Relaxed structures: Pm-3m ScPt3(100) on Fm-3m KF(100)

8 cells of ScPt3(100) on 9 of KF(100), with [01-1] along [011]; the film is strained by −0.4% and −0.4% in the plane and +0.6% along its normal. The learned potential PET-MAD placed the film on the substrate, for up to three pairs of terminations. DFT then relaxed up to 6 Å on each side of the interface, with the rest of the substrate held and the rest of the film rigid, and the same atoms of each slab alone.

The interface (63 F, 63 K, 72 Pt and 24 Sc atoms), relaxed in r2SCAN+rVV10:
222
Lattice="11.1933 0 0 0 11.1933 0 0 0 43.2" pbc="T T F"
K 0 0 7.057
K 3.731 0 7.057
K 7.462 0 7.057
F 1.865 1.864 7.079
F 5.596 1.864 7.079
F 9.328 1.864 7.079
K 0 3.731 7.057
K 3.731 3.731 7.057
K 7.462 3.731 7.057
F 1.865 5.595 7.079
F 5.596 5.595 7.079
F 9.328 5.595 7.079
K 0 7.462 7.057
K 3.731 7.462 7.057
K 7.462 7.462 7.057
F 1.865 9.326 7.079
F 5.596 9.326 7.079
F 9.328 9.326 7.079
F 0.004 0.005 9.69
F 3.735 0.005 9.69
F 7.466 0.005 9.69
K 1.875 1.873 9.703
K 5.606 1.873 9.703
K 9.337 1.873 9.703
F 0.004 3.737 9.69
F 3.735 3.737 9.69
F 7.466 3.737 9.69
K 1.875 5.604 9.703
K 5.606 5.604 9.703
K 9.337 5.604 9.703
F 0.004 7.468 9.69
F 3.735 7.468 9.69
F 7.466 7.468 9.69
K 1.875 9.335 9.703
K 5.606 9.335 9.703
K 9.337 9.335 9.703
K 0 0 12.347
K 3.731 0 12.347
K 7.462 0 12.347
F 1.866 1.866 12.347
F 5.597 1.866 12.347
F 9.328 1.866 12.347
K 0 3.731 12.347
K 3.731 3.731 12.347
K 7.462 3.731 12.347
F 1.866 5.597 12.347
F 5.597 5.597 12.347
F 9.328 5.597 12.347
K 0 7.462 12.347
K 3.731 7.462 12.347
K 7.462 7.462 12.347
F 1.866 9.328 12.347
F 5.597 9.328 12.347
F 9.328 9.328 12.347
F 0 0 14.985
F 3.731 0 14.985
F 7.462 0 14.985
K 1.866 1.866 14.985
K 5.597 1.866 14.985
K 9.328 1.866 14.985
F 0 3.731 14.985
F 3.731 3.731 14.985
F 7.462 3.731 14.985
K 1.866 5.597 14.985
K 5.597 5.597 14.985
K 9.328 5.597 14.985
F 0 7.462 14.985
F 3.731 7.462 14.985
F 7.462 7.462 14.985
K 1.866 9.328 14.985
K 5.597 9.328 14.985
K 9.328 9.328 14.985
K 0 0 17.623
K 3.731 0 17.623
K 7.462 0 17.623
F 1.866 1.866 17.623
F 5.597 1.866 17.623
F 9.328 1.866 17.623
K 0 3.731 17.623
K 3.731 3.731 17.623
K 7.462 3.731 17.623
F 1.866 5.597 17.623
F 5.597 5.597 17.623
F 9.328 5.597 17.623
K 0 7.462 17.623
K 3.731 7.462 17.623
K 7.462 7.462 17.623
F 1.866 9.328 17.623
F 5.597 9.328 17.623
F 9.328 9.328 17.623
K 5.593 1.866 20.204
K 9.291 1.87 20.231
K 1.837 5.609 20.227
K 5.602 5.561 20.238
K 9.346 5.624 20.228
F 0.003 7.466 20.193
K 1.845 9.316 20.229
K 9.339 9.3 20.228
K 5.6 9.37 20.248
F 7.474 -0.001 20.262
K 1.908 1.869 20.252
F 3.728 3.745 20.265
F 7.472 3.739 20.261
F 3.726 11.186 20.267
F 11.187 0.107 20.384
F 11.188 3.624 20.362
F 3.831 7.46 20.394
F 7.353 7.462 20.353
F 5.623 1.883 22.633
F 1.855 5.539 22.672
F 9.288 5.58 22.67
F 9.268 9.328 22.671
F 1.877 9.367 22.674
K 7.525 0.064 23.019
K 7.486 3.722 23.012
K 3.795 3.793 23.036
K 11.167 7.451 23.028
K 11.155 3.855 23.142
K 3.492 7.442 23.148
K 3.76 11.186 23.055
K 7.569 7.452 23.169
K 11.15 10.996 23.157
F 8.998 1.923 23.983
F 5.7 5.206 24.002
F 5.703 9.872 24.04
F 2.477 1.923 24.057
Sc 8.63 1.945 26.019
Sc 5.74 4.829 26.027
Sc 5.744 10.268 26.046
Sc 2.879 1.946 26.054
Pt 5.763 1.958 26.312
Pt 0.147 1.955 26.427
Pt 2.938 4.775 26.368
Pt 8.566 4.764 26.363
Pt 5.76 7.543 26.43
Pt 0.164 7.556 26.4
Pt 2.934 10.322 26.376
Pt 8.576 10.332 26.363
Sc 0.161 4.784 26.483
Sc 2.933 7.551 26.505
Sc 8.587 7.551 26.484
Sc 0.162 10.322 26.499
Pt 7.148 0.56 28.249
Pt 4.363 3.345 28.25
Pt 1.585 0.572 28.333
Pt 4.364 0.561 28.25
Pt 9.923 0.57 28.333
Pt 1.584 3.338 28.329
Pt 7.148 3.345 28.252
Pt 9.924 3.339 28.33
Pt 4.373 6.12 28.335
Pt 7.142 6.122 28.33
Pt 4.375 8.977 28.336
Pt 7.142 8.976 28.329
Pt 1.56 6.144 28.383
Pt 9.948 6.146 28.375
Pt 1.562 8.954 28.389
Pt 9.947 8.953 28.38
Pt 0.157 1.953 30.316
Sc 2.983 1.954 30.29
Pt 5.756 1.952 30.279
Sc 8.527 1.954 30.29
Sc 0.157 4.73 30.319
Pt 2.973 4.735 30.318
Sc 5.757 4.724 30.291
Pt 8.538 4.735 30.317
Pt 0.158 7.548 30.342
Sc 2.979 7.548 30.321
Pt 5.756 7.549 30.317
Sc 8.533 7.548 30.318
Sc 0.158 10.369 30.321
Pt 2.974 10.364 30.319
Sc 5.758 10.374 30.291
Pt 8.538 10.364 30.317
Pt 1.558 0.554 32.295
Pt 4.356 0.553 32.294
Pt 7.154 0.554 32.295
Pt 9.953 0.553 32.294
Pt 1.558 3.352 32.294
Pt 4.356 3.352 32.295
Pt 7.155 3.352 32.294
Pt 9.953 3.352 32.295
Pt 4.356 6.15 32.294
Pt 9.953 6.15 32.294
Pt 1.558 6.15 32.295
Pt 7.154 6.15 32.295
Pt 1.558 8.948 32.294
Pt 4.356 8.949 32.295
Pt 7.155 8.948 32.294
Pt 9.953 8.949 32.295
Pt 0.158 1.953 34.266
Sc 2.959 1.954 34.327
Pt 5.755 1.953 34.266
Sc 8.556 1.954 34.327
Sc 0.161 4.752 34.327
Pt 2.957 4.752 34.266
Sc 5.758 4.752 34.327
Pt 8.553 4.752 34.266
Pt 0.158 7.55 34.266
Sc 2.959 7.55 34.327
Pt 5.755 7.55 34.266
Sc 8.556 7.55 34.327
Sc 0.161 10.348 34.327
Pt 2.957 10.348 34.266
Sc 5.758 10.348 34.327
Pt 8.553 10.348 34.266
Pt 1.56 0.554 36.192
Pt 4.358 0.554 36.193
Pt 7.156 0.554 36.192
Pt 9.955 0.554 36.193
Pt 1.56 3.352 36.193
Pt 4.358 3.352 36.192
Pt 7.156 3.352 36.193
Pt 9.954 3.352 36.192
Pt 1.56 6.151 36.192
Pt 4.358 6.151 36.193
Pt 7.156 6.151 36.192
Pt 9.955 6.151 36.193
Pt 1.56 8.949 36.193
Pt 4.358 8.949 36.192
Pt 7.156 8.949 36.193
Pt 9.954 8.949 36.192

The strained slab of Pm-3m ScPt3(100) alone (72 Pt and 24 Sc atoms), relaxed in r2SCAN+rVV10:
96
Lattice="11.1933 0 0 0 11.1933 0 0 0 23.04" pbc="T T F"
Sc 2.957 1.953 6.611
Sc 8.553 1.953 6.611
Sc 0.159 4.751 6.611
Sc 5.755 4.751 6.611
Sc 2.957 7.55 6.611
Sc 8.553 7.55 6.611
Sc 0.159 10.348 6.611
Sc 5.755 10.348 6.611
Pt 0.158 1.953 6.656
Pt 5.755 1.953 6.656
Pt 2.957 4.752 6.656
Pt 8.553 4.752 6.656
Pt 0.158 7.55 6.656
Pt 5.755 7.55 6.656
Pt 2.957 10.348 6.656
Pt 8.553 10.348 6.656
Pt 1.558 0.554 8.601
Pt 4.356 0.554 8.601
Pt 7.154 0.554 8.601
Pt 9.953 0.554 8.601
Pt 1.558 3.352 8.601
Pt 4.356 3.352 8.601
Pt 7.154 3.352 8.601
Pt 9.952 3.352 8.601
Pt 1.558 6.151 8.601
Pt 4.356 6.151 8.601
Pt 7.154 6.151 8.601
Pt 9.953 6.151 8.601
Pt 1.558 8.949 8.601
Pt 4.356 8.949 8.601
Pt 7.154 8.949 8.601
Pt 9.952 8.949 8.601
Pt 0.158 1.953 10.592
Sc 2.957 1.953 10.586
Pt 5.755 1.953 10.592
Sc 8.553 1.953 10.586
Sc 0.158 4.751 10.586
Pt 2.957 4.751 10.592
Sc 5.755 4.751 10.586
Pt 8.553 4.751 10.592
Pt 0.158 7.55 10.592
Sc 2.957 7.55 10.586
Pt 5.755 7.55 10.592
Sc 8.553 7.55 10.586
Sc 0.158 10.348 10.586
Pt 2.957 10.348 10.592
Sc 5.755 10.348 10.586
Pt 8.553 10.348 10.592
Pt 1.557 0.554 12.573
Pt 4.356 0.553 12.572
Pt 7.154 0.554 12.573
Pt 9.953 0.553 12.572
Pt 1.558 3.352 12.572
Pt 4.356 3.352 12.573
Pt 7.154 3.352 12.572
Pt 9.952 3.352 12.573
Pt 1.557 6.151 12.573
Pt 4.356 6.15 12.572
Pt 7.154 6.151 12.573
Pt 9.953 6.15 12.572
Pt 1.558 8.948 12.572
Pt 4.356 8.949 12.573
Pt 7.154 8.948 12.572
Pt 9.952 8.949 12.573
Pt 0.158 1.954 14.544
Pt 5.754 1.954 14.544
Pt 2.956 4.752 14.544
Pt 8.553 4.752 14.544
Pt 0.158 7.55 14.544
Pt 5.754 7.55 14.544
Pt 2.956 10.349 14.544
Pt 8.553 10.349 14.544
Sc 2.959 1.954 14.605
Sc 8.555 1.954 14.605
Sc 0.16 4.752 14.605
Sc 5.757 4.752 14.605
Sc 2.959 7.55 14.605
Sc 8.555 7.55 14.605
Sc 0.16 10.349 14.605
Sc 5.757 10.349 14.605
Pt 1.559 0.554 16.47
Pt 4.357 0.554 16.471
Pt 7.156 0.554 16.47
Pt 9.954 0.554 16.471
Pt 1.559 3.352 16.471
Pt 4.357 3.353 16.47
Pt 7.156 3.352 16.471
Pt 9.954 3.353 16.47
Pt 1.559 6.151 16.47
Pt 4.357 6.151 16.471
Pt 7.156 6.151 16.47
Pt 9.954 6.151 16.471
Pt 1.559 8.949 16.471
Pt 4.357 8.949 16.47
Pt 7.156 8.949 16.471
Pt 9.954 8.949 16.47

The interface (63 F, 63 K, 72 Pt and 24 Sc atoms), relaxed in r2SCAN+rVV10:
222
Lattice="11.1933 0 0 0 11.1933 0 0 0 43.2" pbc="T T F"
K 0 0 7.202
K 3.731 0 7.202
K 7.462 0 7.202
F 1.865 1.864 7.225
F 5.596 1.864 7.225
F 9.328 1.864 7.225
K 0 3.731 7.202
K 3.731 3.731 7.202
K 7.462 3.731 7.202
F 1.865 5.595 7.225
F 5.596 5.595 7.225
F 9.328 5.595 7.225
K 0 7.462 7.202
K 3.731 7.462 7.202
K 7.462 7.462 7.202
F 1.865 9.326 7.225
F 5.596 9.326 7.225
F 9.328 9.326 7.225
F 0.004 0.005 9.836
F 3.735 0.005 9.836
F 7.466 0.005 9.836
K 1.875 1.873 9.849
K 5.606 1.873 9.849
K 9.337 1.873 9.849
F 0.004 3.737 9.836
F 3.735 3.737 9.836
F 7.466 3.737 9.836
K 1.875 5.604 9.849
K 5.606 5.604 9.849
K 9.337 5.604 9.849
F 0.004 7.468 9.836
F 3.735 7.468 9.836
F 7.466 7.468 9.836
K 1.875 9.335 9.849
K 5.606 9.335 9.849
K 9.337 9.335 9.849
K 0 0 12.492
K 3.731 0 12.492
K 7.462 0 12.492
F 1.866 1.866 12.492
F 5.597 1.866 12.492
F 9.328 1.866 12.492
K 0 3.731 12.492
K 3.731 3.731 12.492
K 7.462 3.731 12.492
F 1.866 5.597 12.492
F 5.597 5.597 12.492
F 9.328 5.597 12.492
K 0 7.462 12.492
K 3.731 7.462 12.492
K 7.462 7.462 12.492
F 1.866 9.328 12.492
F 5.597 9.328 12.492
F 9.328 9.328 12.492
F 0 0 15.131
F 3.731 0 15.131
F 7.462 0 15.131
K 1.866 1.866 15.131
K 5.597 1.866 15.131
K 9.328 1.866 15.131
F 0 3.731 15.131
F 3.731 3.731 15.131
F 7.462 3.731 15.131
K 1.866 5.597 15.131
K 5.597 5.597 15.131
K 9.328 5.597 15.131
F 0 7.462 15.131
F 3.731 7.462 15.131
F 7.462 7.462 15.131
K 1.866 9.328 15.131
K 5.597 9.328 15.131
K 9.328 9.328 15.131
K 0 0 17.769
K 3.731 0 17.769
K 7.462 0 17.769
F 1.866 1.866 17.769
F 5.597 1.866 17.769
F 9.328 1.866 17.769
K 0 3.731 17.769
K 3.731 3.731 17.769
K 7.462 3.731 17.769
F 1.866 5.597 17.769
F 5.597 5.597 17.769
F 9.328 5.597 17.769
K 0 7.462 17.769
K 3.731 7.462 17.769
K 7.462 7.462 17.769
F 1.866 9.328 17.769
F 5.597 9.328 17.769
F 9.328 9.328 17.769
F 0.02 0.018 20.422
F 3.732 0.031 20.422
F 7.445 0.019 20.421
K 1.866 1.865 20.424
K 5.598 1.864 20.42
K 9.328 1.866 20.407
F 0.024 3.711 20.41
F 3.732 3.702 20.444
F 7.439 3.711 20.41
K 1.869 5.598 20.413
K 5.595 5.599 20.414
K 9.328 5.591 20.389
F 0.008 7.466 20.394
F 3.732 7.462 20.407
F 7.456 7.467 20.393
K 1.87 9.327 20.409
K 5.595 9.328 20.408
K 9.329 9.334 20.406
F 9.332 5.587 22.94
F 9.333 1.876 23.012
K 0 3.738 23.04
K 7.471 3.738 23.04
F 1.875 5.585 23.032
F 5.595 5.586 23.032
K 0.01 7.469 23.014
K 3.736 7.471 23.039
K 7.461 7.471 23.014
F 9.333 9.346 22.998
F 1.886 9.36 23.023
F 5.584 9.36 23.019
K 7.473 0.002 23.057
K 11.191 0.003 23.058
K 3.735 3.763 23.086
K 3.736 11.179 23.055
F 1.912 1.861 23.351
F 5.558 1.861 23.351
Pt 2.292 1.777 25.91
Pt 5.154 1.775 25.912
Pt 10.695 1.786 26.049
Pt 2.301 4.612 26.028
Pt 5.146 4.611 26.029
Pt 2.309 10.144 26.007
Pt 5.138 10.144 26.009
Pt 7.943 1.785 26.05
Pt 7.933 4.596 26.102
Pt 10.706 4.596 26.1
Pt 2.309 7.372 26.078
Pt 5.138 7.371 26.079
Pt 7.933 7.374 26.134
Pt 10.706 7.374 26.132
Pt 7.939 10.149 26.088
Pt 10.7 10.149 26.086
Sc 0.948 0.392 27.907
Pt 3.723 0.41 27.919
Sc 6.499 0.392 27.909
Sc 3.723 3.161 27.855
Sc 3.723 8.8 27.937
Pt 9.32 0.382 27.996
Pt 0.938 3.169 27.967
Pt 6.508 3.169 27.969
Sc 9.32 3.168 27.975
Sc 0.937 5.966 27.987
Pt 3.723 5.975 27.986
Sc 6.508 5.967 27.988
Pt 9.32 5.976 28.033
Pt 0.928 8.779 28.004
Pt 6.518 8.779 28.005
Sc 9.32 8.785 28.015
Pt 2.333 1.782 29.954
Pt 5.113 1.782 29.954
Pt 7.911 1.777 29.971
Pt 10.729 1.777 29.97
Pt 2.335 4.565 29.966
Pt 5.111 4.564 29.966
Pt 7.915 4.569 29.982
Pt 10.726 4.569 29.981
Pt 2.332 7.382 29.977
Pt 5.114 7.382 29.978
Pt 7.914 7.377 29.991
Pt 10.726 7.377 29.991
Pt 2.331 10.19 29.959
Pt 5.115 10.189 29.959
Pt 7.91 10.188 29.979
Pt 10.73 10.188 29.979
Sc 0.924 0.381 31.955
Pt 3.724 0.382 31.953
Sc 6.521 0.381 31.955
Pt 9.32 0.382 31.953
Pt 0.925 3.18 31.953
Sc 3.722 3.179 31.955
Pt 6.522 3.18 31.953
Sc 9.319 3.179 31.955
Sc 0.924 5.978 31.955
Pt 3.724 5.979 31.953
Sc 6.521 5.978 31.955
Pt 9.32 5.979 31.953
Pt 0.925 8.777 31.953
Sc 3.722 8.776 31.955
Pt 6.522 8.777 31.953
Sc 9.319 8.776 31.955
Pt 2.324 1.782 33.958
Pt 5.124 1.782 33.958
Pt 7.921 1.782 33.958
Pt 10.721 1.782 33.958
Pt 2.326 4.581 33.958
Pt 5.122 4.58 33.958
Pt 7.923 4.581 33.958
Pt 10.719 4.58 33.958
Pt 2.324 7.378 33.958
Pt 5.124 7.379 33.958
Pt 7.921 7.378 33.958
Pt 10.721 7.379 33.958
Pt 2.326 10.177 33.958
Pt 5.122 10.177 33.958
Pt 7.923 10.177 33.958
Pt 10.719 10.177 33.958
Pt 3.722 0.383 35.913
Pt 9.319 0.383 35.913
Pt 0.923 3.182 35.913
Pt 6.52 3.182 35.913
Pt 3.722 5.98 35.913
Pt 9.319 5.98 35.913
Pt 0.923 8.778 35.913
Pt 6.52 8.778 35.913
Sc 0.925 0.384 35.994
Sc 6.522 0.384 35.994
Sc 3.724 3.182 35.994
Sc 9.32 3.182 35.994
Sc 0.925 5.98 35.994
Sc 6.522 5.98 35.994
Sc 3.724 8.779 35.994
Sc 9.32 8.779 35.994

The strained slab of Pm-3m ScPt3(100) alone (72 Pt and 24 Sc atoms), relaxed in r2SCAN+rVV10:
96
Lattice="11.1933 0 0 0 11.1933 0 0 0 23.04" pbc="T T F"
Pt 2.325 1.783 6.536
Pt 5.123 1.783 6.536
Pt 7.922 1.783 6.536
Pt 10.72 1.783 6.536
Pt 2.325 4.581 6.536
Pt 5.123 4.581 6.536
Pt 7.922 4.581 6.536
Pt 10.72 4.581 6.536
Pt 2.325 7.379 6.536
Pt 5.123 7.379 6.536
Pt 7.922 7.379 6.536
Pt 10.72 7.379 6.536
Pt 2.325 10.178 6.536
Pt 5.123 10.178 6.536
Pt 7.922 10.178 6.536
Pt 10.72 10.178 6.536
Sc 0.926 0.384 8.431
Sc 6.523 0.384 8.431
Sc 3.724 3.182 8.431
Sc 9.321 3.182 8.431
Sc 0.926 5.98 8.431
Sc 6.523 5.98 8.431
Sc 3.724 8.778 8.431
Sc 9.321 8.778 8.431
Pt 3.724 0.384 8.462
Pt 9.321 0.384 8.462
Pt 0.926 3.182 8.462
Pt 6.523 3.182 8.462
Pt 3.724 5.98 8.462
Pt 9.321 5.98 8.462
Pt 0.926 8.779 8.462
Pt 6.523 8.779 8.462
Pt 2.325 1.783 10.451
Pt 5.124 1.783 10.451
Pt 7.922 1.783 10.451
Pt 10.72 1.783 10.451
Pt 2.325 4.581 10.451
Pt 5.123 4.581 10.451
Pt 7.922 4.581 10.451
Pt 10.72 4.581 10.451
Pt 2.325 7.379 10.451
Pt 5.124 7.379 10.451
Pt 7.922 7.379 10.451
Pt 10.72 7.379 10.451
Pt 2.325 10.178 10.451
Pt 5.123 10.178 10.451
Pt 7.922 10.178 10.451
Pt 10.72 10.178 10.451
Sc 0.925 0.383 12.433
Pt 3.725 0.384 12.431
Sc 6.522 0.383 12.433
Pt 9.321 0.384 12.431
Pt 0.927 3.182 12.431
Sc 3.724 3.181 12.433
Pt 6.523 3.182 12.431
Sc 9.32 3.181 12.433
Sc 0.925 5.98 12.433
Pt 3.725 5.981 12.431
Sc 6.522 5.98 12.433
Pt 9.321 5.981 12.431
Pt 0.927 8.779 12.431
Sc 3.724 8.778 12.433
Pt 6.523 8.779 12.431
Sc 9.32 8.778 12.433
Pt 2.325 1.784 14.436
Pt 5.125 1.784 14.436
Pt 7.922 1.784 14.436
Pt 10.722 1.784 14.436
Pt 2.327 4.582 14.436
Pt 5.123 4.582 14.436
Pt 7.924 4.582 14.436
Pt 10.72 4.582 14.436
Pt 2.325 7.38 14.436
Pt 5.125 7.381 14.436
Pt 7.922 7.38 14.436
Pt 10.722 7.381 14.436
Pt 2.327 10.179 14.436
Pt 5.123 10.179 14.436
Pt 7.924 10.179 14.436
Pt 10.72 10.179 14.436
Pt 3.723 0.385 16.392
Pt 9.32 0.385 16.392
Pt 0.925 3.183 16.392
Pt 6.521 3.183 16.392
Pt 3.723 5.982 16.392
Pt 9.32 5.982 16.392
Pt 0.925 8.78 16.392
Pt 6.521 8.78 16.392
Sc 0.926 0.386 16.472
Sc 6.523 0.386 16.472
Sc 3.725 3.184 16.472
Sc 9.321 3.184 16.472
Sc 0.926 5.982 16.472
Sc 6.523 5.982 16.472
Sc 3.725 8.781 16.472
Sc 9.321 8.781 16.472
